Relaxed structures from a DFT study of an O vacancy near the interface of HfO2/SiO2 on Si0.75Ge0.25(001) strained to Si

They can include metastable forms and reference structures, such as a clean host or a free molecule. Learned potentials proposed many of the starting structures, and made any amorphous part.

A reaction's end (Ge22H5Hf33O129Si100, charge +1), relaxed in r2SCAN:
289
Lattice="10.8885 0 0 0 10.8885 0 1.0626 -0.3853 38.1647" pbc="T T T"
O 2.865 2.765 0.095
O 8.336 8.135 0.148
Si 4.069 3.865 0.226
Si 9.499 9.273 0.208
Si 1.613 1.752 0.33
Si 2.022 7.062 0.295
Si 4.098 9.394 0.297
Si 7.227 6.981 0.411
Si 7.525 1.807 0.491
Si 9.167 3.578 0.498
Si 0.27 8.143 1.511
Ge 2.85 0.063 1.555
Si 8.539 0.056 1.644
Si 5.702 2.78 1.619
Si 3.095 5.51 1.645
Ge 5.616 8.183 1.648
Ge 0.092 2.757 1.776
Ge 8.327 5.394 1.75
Si 4.322 1.379 2.954
Ge 1.586 4.213 3.01
Si 9.837 6.794 2.979
Si 1.548 9.524 2.985
Ge 7.05 9.617 2.987
Si 4.361 6.806 3.124
Si 9.793 1.296 3.187
Si 6.942 4.093 3.151
Si 5.644 0.045 4.392
Ge 2.962 2.741 4.377
Si 8.376 2.717 4.444
Si 2.942 8.203 4.386
Ge 8.434 8.165 4.372
Si 0.288 -0.04 4.486
Si 0.233 5.51 4.452
Si 5.679 5.476 4.533
Si 1.62 1.369 5.826
Si 7.011 1.37 5.775
Si 4.29 4.109 5.809
Si 9.767 4.096 5.801
Si 7.072 6.832 5.849
Si 1.601 6.855 5.776
Si 4.319 9.549 5.789
Si 9.778 9.526 5.8
Si 3.001 0.043 7.19
Ge 8.394 0.012 7.165
Si 0.243 2.734 7.187
Ge 5.648 2.72 7.168
Ge 2.941 5.488 7.189
Si 8.446 5.473 7.197
Ge 0.221 8.152 7.195
Si 5.69 8.199 7.195
Si 4.332 1.371 8.61
Si 9.776 1.374 8.567
Si 1.578 4.109 8.575
Ge 7.038 4.116 8.571
Si 4.352 6.822 8.583
Si 9.763 6.802 8.623
Si 7.049 9.541 8.589
Ge 1.614 9.565 8.578
Si 11.078 -0.004 9.948
Si 2.988 2.796 9.923
Si 5.734 0.034 9.964
Ge 8.395 2.704 9.999
Si 5.675 5.467 9.979
Si 11.134 5.456 9.98
Ge 3.005 8.175 10.01
Si 8.403 8.187 9.97
Si 1.598 1.397 11.156
Si 9.741 4.134 11.328
Si 7.03 6.836 11.321
Si 4.43 9.572 11.335
Si 7.037 1.335 11.45
Si 4.35 4.111 11.387
Si 1.592 6.803 11.38
Si 9.736 9.531 11.396
Ge 3.012 0.119 12.54
Ge 11.099 2.666 12.558
Si 3.018 5.52 12.742
Si 11.123 8.171 12.75
Si 5.691 2.733 12.809
Ge 8.377 5.511 12.754
Ge 5.757 8.194 12.806
Si 8.378 -0.047 12.851
Ge 1.61 4.048 13.916
Si 1.696 9.599 13.891
Si 4.342 1.315 14.132
Si 9.809 1.325 14.067
Si 7.048 4.1 14.2
Si 9.788 6.838 14.204
Si 4.271 6.935 14.215
Ge 7.117 9.49 14.471
Si 0.57 0.178 15.289
Si 2.675 2.475 15.269
Si 10.98 5.168 15.292
Si 8.757 2.938 15.362
Si 3.284 8.781 15.399
Si 5.804 5.69 15.461
Si 5.107 10.404 15.478
O 1.602 1.349 15.781
O 9.871 4.055 15.851
Si 8.482 7.897 15.919
O 7.107 6.726 16.231
H 0.866 5.772 16.396
O 3.063 3.299 16.613
O 8.175 2.143 16.666
O 11.139 10.225 16.669
O 2.457 8.654 16.843
H 5.312 -0.042 16.888
O 5.093 5.417 16.901
H 6.877 6.73 17.175
Si 1.221 9.352 17.659
O 6.415 3.502 17.968
Si 2.538 3.346 18.146
O 9.93 5.864 18.089
Si 7.804 2.67 18.155
O 1.011 3.943 18.226
Si 9.685 7.464 18.248
O 11.118 8.21 18.247
Si 5.263 4.586 18.292
O 2.622 1.862 18.747
O 9.155 3.439 18.657
O 3.779 4.188 18.82
Si 10.436 4.46 18.792
O 1.857 10.232 18.849
O 7.349 1.476 19.11
O 5.959 5.53 19.406
Si 1.992 0.727 19.701
O 8.913 7.748 19.682
O 11.386 1.262 20.05
O 6.585 10.05 20.127
O 10.671 4.757 20.344
Si 7.454 0.523 20.406
O 9.056 0.252 20.552
O 2.859 0.536 21.04
Si 6.364 5.18 20.955
Si 10.306 1.022 21.206
O 7.796 4.506 21.217
Si 9.152 7.994 21.301
Hf 5.939 8.805 21.502
O 5.244 4.157 21.559
O 6.353 6.666 21.618
O 10.363 8.921 21.623
O 7.018 1.189 21.798
O 3.21 5.745 21.798
O 9.975 2.418 22.033
Hf 9.686 4.462 21.979
O 4.081 8.221 21.965
O 9.264 6.58 22.149
O 7.839 8.586 22.163
O 2.832 3.122 22.311
Si 3.855 4.359 22.335
O 1.497 7.666 22.297
O 10.918 0.248 22.492
Si 2.97 7.175 22.502
O 5.3 10.3 22.738
Hf 3.121 1.014 22.951
Hf 11.52 9.209 23.243
O 11.264 4.809 23.278
O 2.515 9.935 23.438
Hf 7.565 6.655 23.458
Hf 6.534 0.847 23.702
O 4.869 1.968 23.747
O 1.537 1.793 23.849
O 6.444 5.03 23.939
O 3.805 4.606 23.986
Hf 10.388 1.523 24.119
O 8.365 1.984 24.143
O 8.833 4.874 24.067
O 5.846 7.641 24.126
O 3.319 7.216 24.175
Hf 1.811 3.811 24.31
Hf 4.379 9.203 24.292
O 11.424 7.817 24.796
Hf 10.403 6.019 24.886
O 8.705 7.45 24.917
O 10.6 10.588 24.887
O 6.183 10.144 25.042
Hf 7.466 3.613 25.144
Hf 5.012 5.934 25.109
O 3.677 0.325 25.189
O 10.969 3.071 25.397
O 1.356 5.47 25.603
O 6.551 1.671 25.699
Hf 4.515 2.2 25.882
O 2.682 2.996 26.029
O 5.556 4.017 26.044
Hf 2.123 7.308 26.153
O 3.686 8.763 26.185
O 6.67 6.274 26.446
O 3.734 6.021 26.638
O 8.569 9.764 26.667
O 9.76 5.989 26.751
Hf 6.779 -0.256 26.915
Hf 8.271 7.585 26.925
Hf 10.488 10.411 26.941
O 1.425 0.769 26.994
O 7.966 3.755 27.033
O 1.249 9.11 27.012
Hf 2.983 10.465 27.059
O 9.896 1.448 27.172
Hf 0.909 2.709 27.305
O 4.664 0.865 27.491
O 6.472 8.798 27.704
Hf 6.482 4.912 28.022
O 1.913 6.891 28.209
O 9.944 7.939 28.163
O 7.241 1.126 28.335
O 10.361 3.911 28.343
Hf 8.847 2.492 28.519
O 2.223 3.778 28.457
O 4.888 3.64 28.561
Hf 3.348 5.465 28.63
O 7.991 6.172 28.681
Hf 9.924 5.851 28.902
O 5.198 6.371 28.983
O 2.74 9.713 29.013
O 10.594 10.327 29.022
Hf 11.694 8.505 29.126
Hf 5.578 1.874 29.352
O 0.902 1.863 29.492
O 7.276 3.473 29.542
Hf 5.75 8.31 29.541
O 5.389 10.467 29.795
O 3.711 1.497 30.04
Hf 2.338 2.961 30.347
O 11.042 6.931 30.259
O 9.253 1.876 30.411
O 2.892 5.1 30.519
O 7.365 8.192 30.524
Hf 10.879 0.485 30.733
Hf 3.589 10.349 30.665
O 9.52 4.661 30.885
O 4.384 8.457 31.033
O 0.897 9.355 31.034
O 5.834 2.502 31.381
Hf 7.91 3.24 31.54
O 1.929 0.852 31.749
O 1.04 3.684 31.797
Si 10.561 4.498 32.104
Si 7.695 8.401 32.093
O 3.488 3.374 32.218
O 7.063 4.923 32.23
Hf 11.148 7.864 32.297
O 9.865 0.094 32.425
O 2.38 7.204 32.408
O 9.157 7.843 32.36
O 7.446 9.95 32.46
Hf 2.5 5.178 32.607
Si 4.819 2.595 32.663
O 7.79 1.705 32.778
O 11.22 5.808 32.769
O 3.196 9.831 32.842
O 6.485 7.587 32.911
O 4.249 1.11 33.029
Si 8.392 0.245 33.071
Si 2.735 0.47 33.136
O 4.712 5.937 33.092
Hf 4.041 7.944 33.111
O 9.748 3.579 33.207
Si 6.363 5.933 33.245
O 5.431 3.309 33.997
O 11.191 8.709 34.091
O 1.921 0.776 34.461
O 2.427 5.183 34.571
O 8.253 0.059 34.696
O 7.176 5.836 34.661
Si 9.973 3.427 34.868
O 3.404 7.598 34.969
O 11.5 2.877 35.213
O 8.784 2.499 35.413
O 9.632 4.906 35.413
O 9.253 7.463 35.406
O 3.483 2.538 35.486
Si 5.111 2.79 35.527
Si 10.754 8.126 35.523
Si 1.951 1.956 35.583
Si 8.483 6.052 35.614
Si 2.433 6.433 35.595
Si 7.802 1.232 35.711
O 6.189 1.558 35.667
O 11.814 6.961 35.887
O 5.45 3.783 36.783
O 10.822 9.2 36.776
O 1.864 1.268 37.052
O 2.855 5.866 37.067
O 7.881 5.973 37.125
O 8.13 0.77 37.218
H 10.73 3.64 37.349
H 5.819 9.585 37.261
O 4.048 7.91 37.984

A reaction's end (Ge22H5Hf33O129Si100, charge +1), relaxed in r2SCAN:
289
Lattice="10.8885 0 0 0 10.8885 0 1.0626 -0.3853 38.1647" pbc="T T T"
O 2.862 2.779 0.088
O 8.333 8.147 0.14
Si 4.068 3.877 0.225
Si 9.496 9.285 0.207
Si 1.612 1.764 0.331
Si 2.021 7.075 0.298
Si 4.095 9.406 0.295
Si 7.225 6.994 0.41
Si 7.523 1.819 0.493
Si 9.165 3.589 0.496
Si 0.268 8.157 1.51
Ge 2.849 0.075 1.554
Si 8.538 0.068 1.645
Si 5.699 2.793 1.618
Si 3.094 5.523 1.646
Ge 5.614 8.197 1.646
Ge 8.326 5.407 1.747
Ge 0.09 2.771 1.775
Si 4.319 1.393 2.952
Ge 1.584 4.226 3.009
Si 9.834 6.808 2.977
Si 1.545 9.539 2.984
Ge 7.047 9.63 2.986
Si 6.94 4.108 3.149
Si 4.36 6.821 3.123
Si 9.791 1.311 3.187
Si 5.642 0.061 4.391
Si 8.374 2.733 4.443
Ge 2.96 2.755 4.375
Si 2.94 8.218 4.385
Ge 8.432 8.179 4.37
Si 0.286 -0.025 4.485
Si 0.231 5.525 4.45
Si 5.679 5.492 4.532
Si 1.617 1.385 5.824
Si 7.007 1.387 5.773
Si 4.288 4.124 5.806
Si 9.764 4.116 5.8
Si 7.071 6.848 5.848
Si 1.598 6.871 5.774
Si 9.774 9.542 5.797
Si 4.315 9.566 5.788
Ge 8.389 0.028 7.162
Si 2.998 0.061 7.19
Ge 5.646 2.738 7.166
Si 0.24 2.753 7.182
Ge 2.941 5.504 7.186
Si 8.444 5.493 7.199
Ge 0.216 8.167 7.192
Si 5.689 8.215 7.192
Si 4.33 1.391 8.609
Si 9.77 1.394 8.558
Si 1.576 4.127 8.571
Ge 7.032 4.136 8.571
Si 4.353 6.838 8.578
Si 9.76 6.825 8.627
Ge 1.609 9.579 8.573
Si 7.044 9.558 8.588
Si 11.071 0.017 9.936
Si 2.988 2.818 9.921
Si 5.729 0.051 9.963
Ge 8.39 2.721 9.993
Si 5.673 5.489 9.982
Si 11.136 5.475 9.977
Ge 3.004 8.191 10
Si 8.397 8.211 9.976
Si 1.599 1.409 11.143
Si 9.734 4.156 11.317
Si 7.027 6.856 11.329
Si 4.425 9.584 11.33
Si 7.032 1.356 11.446
Si 4.345 4.132 11.391
Si 1.6 6.819 11.375
Si 9.727 9.57 11.394
Ge 3.003 0.131 12.534
Ge 11.093 2.679 12.536
Si 11.128 8.205 12.718
Si 5.691 2.751 12.806
Ge 8.373 5.517 12.755
Si 3.029 5.552 12.756
Ge 5.738 8.21 12.809
Si 8.372 -0.007 12.865
Ge 1.625 4.035 13.895
Si 1.685 9.618 13.89
Si 4.338 1.325 14.12
Si 9.813 1.377 14.082
Si 7.005 4.139 14.203
Si 4.295 6.936 14.248
Si 9.796 6.889 14.16
Ge 7.096 9.518 14.462
Si 11 5.211 15.211
Si 0.554 0.187 15.297
Si 2.672 2.466 15.266
Si 8.732 3.01 15.346
Si 3.272 8.782 15.39
Si 5.89 5.782 15.535
Si 5.085 10.416 15.473
O 1.597 1.349 15.795
Si 8.342 7.814 15.85
O 9.794 4.212 15.889
O 7.152 6.696 16.096
H 0.845 5.785 16.367
O 3.061 3.287 16.613
O 8.213 2.193 16.668
O 11.12 10.225 16.677
O 2.436 8.645 16.837
H 5.291 -0.016 16.879
O 5.082 5.385 16.9
H 9.515 5.382 17.183
Si 1.191 9.319 17.646
O 6.511 3.566 18.033
O 9.846 5.757 18.042
Si 7.836 2.655 18.17
Si 2.607 3.291 18.158
Si 9.573 7.548 18.177
O 11.077 8.141 18.189
O 1.071 3.909 18.293
Si 5.304 4.617 18.297
O 2.642 1.793 18.727
O 9.238 3.346 18.713
O 3.843 4.114 18.836
Si 10.511 4.339 18.888
O 1.794 10.177 18.876
O 7.355 1.441 19.083
O 5.92 5.557 19.456
Si 1.986 0.683 19.698
O 8.924 7.684 19.682
O 11.399 1.274 20.054
O 6.599 10.03 20.113
Si 7.462 0.503 20.391
O 10.673 4.848 20.369
O 9.068 0.246 20.534
O 2.851 0.502 21.039
Si 6.358 5.172 20.974
Si 10.308 1.02 21.201
O 7.801 4.502 21.212
Si 9.16 7.973 21.302
Hf 5.944 8.784 21.481
O 5.261 4.136 21.598
O 10.371 8.905 21.604
O 6.356 6.652 21.657
O 7.027 1.175 21.781
O 3.22 5.727 21.807
O 9.981 2.424 22.012
Hf 9.668 4.458 22.015
O 4.09 8.207 21.987
O 7.844 8.578 22.149
O 9.266 6.574 22.17
O 2.833 3.108 22.311
Si 3.861 4.34 22.348
O 1.503 7.65 22.297
O 10.903 0.239 22.49
Si 2.975 7.157 22.509
O 5.324 10.274 22.726
Hf 3.115 1.002 22.948
Hf 11.521 9.194 23.236
O 11.268 4.802 23.283
O 2.511 9.922 23.432
Hf 7.56 6.653 23.477
Hf 6.541 0.836 23.687
O 4.871 1.947 23.732
O 1.532 1.783 23.845
O 3.807 4.584 23.999
O 6.453 5.019 23.957
Hf 10.389 1.506 24.129
O 8.37 1.976 24.131
O 8.839 4.861 24.062
O 3.321 7.196 24.182
O 5.849 7.628 24.156
Hf 1.809 3.8 24.318
Hf 4.385 9.187 24.282
O 11.429 7.807 24.793
Hf 10.407 6.014 24.893
O 8.711 7.445 24.928
O 10.602 10.573 24.888
O 6.179 10.142 25.038
Hf 5.012 5.919 25.123
O 3.67 0.317 25.177
Hf 7.465 3.597 25.155
O 10.97 3.058 25.401
O 1.357 5.461 25.609
O 6.555 1.666 25.686
Hf 4.514 2.186 25.868
O 2.683 2.981 26.032
O 5.554 4.001 26.055
Hf 2.127 7.301 26.157
O 3.686 8.757 26.177
O 6.673 6.262 26.457
O 3.735 6.014 26.647
O 8.566 9.758 26.668
O 9.762 5.98 26.756
Hf 6.777 -0.262 26.913
Hf 8.27 7.579 26.935
Hf 10.487 10.399 26.947
O 1.423 0.759 26.993
O 7.969 3.748 27.038
O 1.251 9.101 27.011
Hf 2.982 10.457 27.053
O 9.893 1.438 27.171
Hf 0.912 2.699 27.314
O 4.665 0.861 27.48
O 6.469 8.795 27.704
Hf 6.486 4.907 28.037
O 1.917 6.886 28.212
O 9.947 7.937 28.161
O 7.237 1.124 28.33
O 10.362 3.902 28.345
Hf 8.849 2.482 28.523
O 2.224 3.773 28.459
O 4.888 3.647 28.582
Hf 3.354 5.459 28.64
O 7.997 6.168 28.69
Hf 9.93 5.843 28.907
O 5.202 6.371 28.99
O 2.744 9.71 29.009
O 10.596 10.321 29.025
Hf 0.81 8.5 29.128
Hf 5.578 1.87 29.357
O 0.904 1.858 29.49
O 7.282 3.467 29.545
Hf 5.748 8.312 29.544
O 5.387 10.47 29.796
O 3.709 1.495 30.036
O 11.044 6.928 30.259
O 9.256 1.869 30.413
Hf 2.337 2.959 30.351
O 2.885 5.098 30.523
O 7.366 8.198 30.522
Hf 10.881 0.48 30.737
Hf 3.584 10.349 30.666
O 9.525 4.658 30.884
O 4.382 8.458 31.033
O 0.905 9.352 31.034
O 5.836 2.497 31.382
Hf 7.913 3.238 31.545
O 1.931 0.851 31.748
O 1.04 3.678 31.803
Si 10.562 4.496 32.106
Si 7.697 8.399 32.092
O 3.491 3.374 32.216
O 7.061 4.921 32.227
Hf 11.151 7.863 32.3
O 9.866 0.09 32.426
O 2.382 7.202 32.41
O 9.159 7.839 32.355
O 7.449 9.947 32.465
Hf 2.502 5.176 32.615
Si 4.821 2.593 32.664
O 7.792 1.701 32.777
O 11.222 5.807 32.769
O 3.195 9.831 32.842
O 6.486 7.584 32.906
O 4.25 1.109 33.027
Si 8.393 0.242 33.076
Si 2.736 0.47 33.138
O 4.712 5.936 33.093
Hf 4.041 7.944 33.114
O 9.742 3.581 33.206
Si 6.363 5.931 33.245
O 5.433 3.31 33.996
O 11.19 8.714 34.088
O 1.919 0.779 34.461
O 2.427 5.187 34.576
O 8.254 0.061 34.7
O 7.177 5.837 34.658
Si 9.971 3.431 34.869
O 3.404 7.601 34.968
O 11.499 2.881 35.208
O 8.78 2.503 35.41
O 9.631 4.911 35.41
O 9.252 7.468 35.399
O 3.483 2.542 35.479
Si 5.11 2.794 35.528
Si 10.752 8.133 35.523
Si 1.95 1.961 35.583
Si 8.482 6.057 35.614
Si 2.431 6.438 35.6
Si 7.8 1.235 35.714
O 6.188 1.561 35.666
O 11.812 6.966 35.883
O 5.45 3.79 36.779
O 10.821 9.209 36.772
O 1.864 1.276 37.051
O 2.852 5.875 37.07
O 7.88 5.982 37.122
O 8.129 0.777 37.22
H 10.727 3.645 37.344
H 5.814 9.597 37.258
O 4.045 7.922 37.98

A reaction's end (Ge22H5Hf33O129Si100, charge +1), relaxed in r2SCAN:
289
Lattice="10.8885 0 0 0 10.8885 0 1.0626 -0.3853 38.1647" pbc="T T T"
O 2.853 2.758 0.085
O 8.323 8.13 0.138
Si 4.059 3.856 0.229
Si 9.488 9.266 0.211
Si 1.601 1.745 0.33
Si 2.011 7.055 0.299
Si 4.083 9.387 0.301
Si 7.216 6.976 0.411
Si 7.512 1.799 0.494
Si 9.153 3.57 0.5
Si 0.256 8.133 1.514
Si 8.525 0.047 1.646
Ge 2.835 0.055 1.559
Si 5.687 2.769 1.623
Si 3.081 5.501 1.648
Ge 5.602 8.174 1.649
Ge 0.079 2.749 1.776
Ge 8.313 5.387 1.751
Si 4.306 1.37 2.958
Ge 1.571 4.203 3.013
Si 9.822 6.785 2.983
Si 1.532 9.516 2.99
Ge 7.035 9.608 2.99
Si 4.347 6.798 3.127
Si 9.778 1.288 3.189
Si 6.927 4.085 3.153
Si 5.628 0.036 4.397
Ge 2.946 2.732 4.382
Si 8.361 2.709 4.448
Si 2.926 8.194 4.391
Ge 8.418 8.156 4.375
Si 0.218 5.5 4.456
Si 5.663 5.468 4.537
Si 0.27 10.839 4.491
Si 1.602 1.36 5.831
Si 6.993 1.363 5.78
Si 4.273 4.101 5.813
Si 9.751 4.089 5.806
Si 1.583 6.846 5.782
Si 4.301 9.54 5.795
Si 9.758 9.518 5.806
Si 7.057 6.823 5.853
Si 2.982 0.034 7.197
Ge 8.373 0.002 7.171
Si 0.225 2.726 7.192
Ge 5.63 2.714 7.174
Ge 2.924 5.477 7.196
Si 8.428 5.465 7.203
Ge 0.2 8.141 7.2
Si 5.673 8.189 7.2
Si 4.312 1.366 8.616
Si 9.754 1.367 8.57
Si 1.56 4.098 8.585
Ge 7.018 4.111 8.579
Si 4.337 6.811 8.588
Si 9.743 6.795 8.633
Si 7.027 9.533 8.598
Ge 1.592 9.554 8.582
Si 2.97 2.786 9.937
Si 5.711 0.03 9.972
Si 11.055 -0.013 9.95
Ge 8.375 2.696 10.003
Si 11.116 5.446 9.989
Si 5.656 5.46 9.992
Ge 2.987 8.164 10.008
Si 8.377 8.178 9.982
Si 1.575 1.382 11.165
Si 9.716 4.127 11.334
Si 7.008 6.828 11.342
Si 4.403 9.564 11.336
Si 4.334 4.099 11.404
Si 1.585 6.789 11.383
Si 9.71 9.529 11.401
Si 7.013 1.334 11.456
Ge 2.982 0.102 12.554
Ge 11.076 2.654 12.563
Si 11.11 8.164 12.734
Si 5.679 2.726 12.832
Si 3.01 5.514 12.76
Ge 8.35 5.486 12.769
Ge 5.715 8.193 12.813
Si 8.349 -0.047 12.859
Ge 1.598 4.026 13.918
Si 1.661 9.584 13.911
Si 4.314 1.299 14.141
Si 9.774 1.331 14.083
Si 6.999 4.114 14.236
Si 9.788 6.836 14.175
Si 4.272 6.91 14.241
Ge 7.073 9.499 14.469
Si 0.532 0.173 15.295
Si 2.65 2.453 15.283
Si 10.971 5.168 15.271
Si 8.73 2.964 15.369
Si 3.243 8.739 15.409
Si 5.881 5.79 15.534
Si 5.056 10.384 15.494
O 1.58 1.321 15.819
Si 8.346 7.799 15.825
O 9.857 4.075 15.859
O 7.135 6.717 16.088
H 0.872 5.774 16.367
O 3.062 3.277 16.621
O 8.185 2.176 16.7
O 11.105 10.209 16.704
H 5.264 -0.057 16.903
O 5.044 5.471 16.902
O 2.372 8.594 16.876
Si 1.246 9.431 17.676
O 6.461 3.624 17.975
O 10.031 5.929 18.101
Si 7.812 2.752 18.166
Si 2.575 3.377 18.155
O 1.043 3.967 18.248
Si 9.493 7.451 18.197
Si 5.277 4.683 18.286
O 11.034 8.393 18.549
O 9.182 3.499 18.675
O 2.657 1.901 18.794
O 3.804 4.222 18.825
Si 10.477 4.498 18.8
O 1.901 10.27 18.871
O 7.313 1.586 19.147
O 5.926 5.596 19.455
H 11.061 8.574 19.537
Si 2.037 0.77 19.739
O 8.798 7.692 19.677
O 11.423 1.262 20.093
O 6.587 10.101 20.11
Si 7.454 0.576 20.387
O 10.7 4.8 20.357
O 9.06 0.293 20.463
Si 6.381 5.22 20.965
O 2.897 0.53 21.067
Si 10.286 1.029 21.194
O 7.824 4.56 21.221
Si 9.161 7.992 21.266
O 10.479 8.855 21.33
Hf 5.989 8.84 21.486
O 5.295 4.176 21.601
O 6.403 6.708 21.647
O 7.068 1.189 21.819
O 3.253 5.745 21.791
O 9.988 2.423 22.03
Hf 9.704 4.472 21.975
O 4.135 8.235 21.982
O 9.308 6.623 22.181
O 1.552 7.677 22.223
O 7.909 8.654 22.153
O 2.872 3.123 22.325
Si 3.892 4.363 22.35
O 10.79 0.177 22.481
Si 3.017 7.177 22.485
O 5.326 10.312 22.734
Hf 3.147 1.023 22.978
Hf 0.652 9.188 23.161
O 11.282 4.821 23.271
O 2.491 9.929 23.421
Hf 7.585 6.662 23.471
Hf 6.557 0.854 23.714
O 1.512 1.783 23.787
O 4.899 1.983 23.757
O 3.817 4.617 23.997
O 6.466 5.041 23.95
Hf 10.385 1.505 24.124
O 8.376 1.996 24.15
O 8.85 4.883 24.066
O 3.334 7.219 24.159
O 5.869 7.647 24.152
Hf 1.817 3.807 24.298
Hf 4.402 9.196 24.272
O 11.447 7.819 24.725
Hf 10.414 6.03 24.877
O 8.722 7.464 24.927
O 10.616 10.579 24.886
O 6.185 10.15 25.046
Hf 5.029 5.939 25.118
O 3.675 0.331 25.154
Hf 7.48 3.621 25.151
O 10.986 3.061 25.386
O 1.368 5.474 25.59
O 6.57 1.674 25.71
Hf 4.535 2.205 25.887
O 2.691 2.981 26.005
O 5.566 4.019 26.046
Hf 2.131 7.311 26.134
O 3.694 8.766 26.161
O 6.686 6.268 26.454
O 3.74 6.033 26.632
O 9.784 5.998 26.748
O 8.569 9.766 26.671
Hf 6.778 -0.258 26.924
Hf 8.279 7.588 26.934
Hf 10.492 10.406 26.933
O 1.432 0.765 26.984
O 7.981 3.758 27.037
O 1.251 9.1 26.991
Hf 2.986 10.461 27.041
O 9.902 1.447 27.163
Hf 0.917 2.704 27.3
O 4.672 0.846 27.473
O 6.475 8.792 27.703
Hf 6.495 4.908 28.033
O 1.918 6.891 28.193
O 9.948 7.945 28.164
O 7.249 1.123 28.341
O 10.373 3.908 28.335
O 2.239 3.772 28.439
Hf 8.859 2.487 28.52
O 4.901 3.626 28.553
Hf 3.35 5.467 28.622
O 8.006 6.17 28.683
Hf 9.94 5.848 28.899
O 5.204 6.364 28.98
O 2.749 9.712 28.991
O 10.609 10.328 29.016
Hf 0.815 8.504 29.119
Hf 5.588 1.868 29.362
O 0.912 1.864 29.48
O 7.289 3.471 29.543
Hf 5.749 8.308 29.541
O 5.39 10.466 29.792
O 3.715 1.495 30.029
Hf 2.345 2.962 30.339
O 11.057 6.931 30.25
O 9.268 1.875 30.408
O 2.889 5.101 30.506
O 7.365 8.191 30.517
Hf 10.89 0.484 30.729
Hf 3.583 10.346 30.656
O 9.532 4.661 30.876
O 4.378 8.455 31.023
O 0.918 9.354 31.025
O 5.843 2.499 31.38
Hf 7.923 3.241 31.543
O 1.937 0.853 31.739
O 1.048 3.682 31.792
Si 10.57 4.498 32.099
Si 7.702 8.397 32.086
O 3.499 3.378 32.203
O 7.065 4.922 32.222
O 9.166 7.838 32.343
Hf 11.158 7.866 32.296
O 9.872 0.085 32.414
O 2.386 7.205 32.405
O 7.454 9.946 32.453
Hf 2.51 5.178 32.606
Si 4.824 2.597 32.661
O 7.801 1.699 32.766
O 11.229 5.809 32.761
O 3.201 9.833 32.834
O 6.49 7.585 32.904
O 4.252 1.112 33.022
Si 8.4 0.239 33.067
Si 2.739 0.472 33.131
O 4.715 5.937 33.082
Hf 4.044 7.946 33.114
O 9.749 3.581 33.197
Si 6.365 5.931 33.24
O 5.431 3.312 33.995
O 11.186 8.711 34.086
O 1.919 0.776 34.451
O 2.433 5.182 34.564
O 8.258 0.057 34.69
O 7.175 5.832 34.654
Si 9.973 3.426 34.864
O 3.406 7.594 34.963
O 11.501 2.877 35.202
O 8.781 2.496 35.399
O 9.63 4.905 35.404
O 9.249 7.46 35.394
O 3.482 2.533 35.474
Si 5.109 2.786 35.527
Si 10.749 8.125 35.521
Si 1.95 1.953 35.58
Si 8.48 6.049 35.613
Si 2.431 6.43 35.595
Si 7.802 1.229 35.707
O 6.189 1.554 35.652
O 11.811 6.956 35.869
O 5.446 3.774 36.784
O 10.818 9.192 36.775
O 1.858 1.263 37.044
O 2.845 5.862 37.064
O 7.876 5.969 37.119
O 8.126 0.769 37.212
H 10.71 3.624 37.345
H 5.804 9.579 37.264
O 4.034 7.904 37.982
